Relaxed crystal structures

Ta4Al2C3 (P-3m1), relaxed in r2SCAN:
{"group": "P-3m1", "cell": {"a": 3.104, "c": 14.472}, "sites": [["C", "1a", 0, 0, 0], ["Ta", "2d", "1/3", "2/3", 0.0926], ["C", "2d", "2/3", "1/3", 0.1817], ["Ta", "2c", 0, 0, 0.2646], ["Al", "2d", "1/3", "2/3", 0.4219]]}

Mg4Hf2C (P-3m1), relaxed in r2SCAN:
{"group": "P-3m1", "cell": {"a": 3.265, "c": 15.273}, "sites": [["C", "1a", 0, 0, 0], ["Hf", "2d", "1/3", "2/3", 0.0809], ["Mg", "2d", "2/3", "1/3", 0.2511], ["Mg", "2d", "1/3", "2/3", 0.4174]]}

Mg6Zr2C (P-3m1), relaxed in r2SCAN:
{"group": "P-3m1", "cell": {"a": 3.295, "c": 20.377}, "sites": [["C", "1a", 0, 0, 0], ["Zr", "2d", "1/3", "2/3", 0.0616], ["Mg", "2d", "2/3", "1/3", 0.1914], ["Mg", "2d", "1/3", "2/3", 0.3154], ["Mg", "2d", "2/3", "1/3", 0.4384]]}

Ti4Al2C3 (R-3m), relaxed in r2SCAN:
{"group": "R-3m", "cell": {"a": 3.068, "c": 41.304}, "sites": [["C", "3a", 0, 0, 0], ["Ti", "6c", 0, 0, 0.3042], ["C", "6c", 0, 0, 0.3948], ["Ti", "6c", 0, 0, 0.0875], ["Al", "6c", 0, 0, 0.1923]]}

Mg2Ti18Al4C15 (C2/m), relaxed in r2SCAN:
{"group": "C2/m", "cell": {"a": 5.323, "b": 9.23, "c": 19.155, "beta": 95.23}, "sites": [["C", "2a", 0, 0, 0], ["C", "4g", 0, 0.3334, 0], ["Ti", "4i", 0.354, 0, 0.0642], ["Ti", "8j", 0.3543, 0.3333, 0.0642], ["C", "4i", 0.7094, 0, 0.131], ["C", "8j", 0.7094, 0.3333, 0.1309], ["Ti", "4i", 0.0625, 0, 0.1924], ["Ti", "8j", 0.0627, 0.3335, 0.192], ["C", "4i", 0.4201, 0, 0.2638], ["C", "8j", 0.4191, 0.3338, 0.2638], ["Ti", "4i", 0.7681, 0, 0.3204], ["Ti", "8j", 0.7726, 0.3316, 0.3185], ["Mg", "4i", 0.158, 0, 0.4424], ["Al", "8j", 0.1406, 0.3272, 0.4392]]}

Ti4GaAlC3 (P2/m), relaxed in r2SCAN:
{"group": "P2/m", "cell": {"a": 5.33, "b": 3.077, "c": 13.712, "beta": 97.35}, "sites": [["C", "1a", 0, 0, 0], ["C", "1e", 0.5, 0.5, 0], ["Ti", "2m", 0.6961, 0, 0.0881], ["Ti", "2n", 0.1953, 0.5, 0.0884], ["C", "2m", 0.3939, 0, 0.1865], ["C", "2n", 0.8952, 0.5, 0.1866], ["Ti", "2m", 0.0869, 0, 0.266], ["Ti", "2n", 0.5869, 0.5, 0.2645], ["Al", "2m", 0.8007, 0, 0.4265], ["Ga", "2n", 0.309, 0.5, 0.4228]]}

Ti4Ta3GaAlC6 (P2/m), relaxed in r2SCAN:
{"group": "P2/m", "cell": {"a": 5.374, "b": 3.103, "c": 21.451, "beta": 94.71}, "sites": [["Ta", "1a", 0, 0, 0], ["Ta", "1e", 0.5, 0.5, 0], ["C", "2m", 0.6866, 0, 0.0606], ["C", "2n", 0.1867, 0.5, 0.0606], ["Ti", "2m", 0.3722, 0, 0.119], ["Ti", "2n", 0.8721, 0.5, 0.119], ["C", "2m", 0.0583, 0, 0.1777], ["C", "2n", 0.5584, 0.5, 0.1776], ["Ta", "2m", 0.7451, 0, 0.2385], ["Ta", "2n", 0.2448, 0.5, 0.2385], ["C", "2m", 0.4314, 0, 0.3002], ["C", "2n", 0.9325, 0.5, 0.3002], ["Ti", "2m", 0.1157, 0, 0.3531], ["Ti", "2n", 0.6157, 0.5, 0.3523], ["Al", "2m", 0.8096, 0, 0.4533], ["Ga", "2n", 0.3187, 0.5, 0.4513]]}

Mg6Zr2C (R-3m), relaxed in r2SCAN:
{"group": "R-3m", "cell": {"a": 3.289, "c": 61.398}, "sites": [["C", "3a", 0, 0, 0], ["Zr", "6c", 0, 0, 0.3538], ["Mg", "6c", 0, 0, 0.2696], ["Mg", "6c", 0, 0, 0.1052], ["Mg", "6c", 0, 0, 0.1871]]}

Mg6Zr2C (P-3m1), relaxed in r2SCAN:
{"group": "P-3m1", "cell": {"a": 3.27, "c": 41.161}, "sites": [["Zr", "1a", 0, 0, 0], ["C", "2d", "1/3", "2/3", 0.0347], ["Zr", "2d", "2/3", "1/3", 0.0635], ["Mg", "2c", 0, 0, 0.1284], ["Mg", "2d", "2/3", "1/3", 0.1904], ["Mg", "2c", 0, 0, 0.2518], ["Mg", "2d", "2/3", "1/3", 0.3132], ["Mg", "2c", 0, 0, 0.3748], ["Mg", "2d", "2/3", "1/3", 0.437], ["Zr", "1b", 0, 0, 0.5]]}
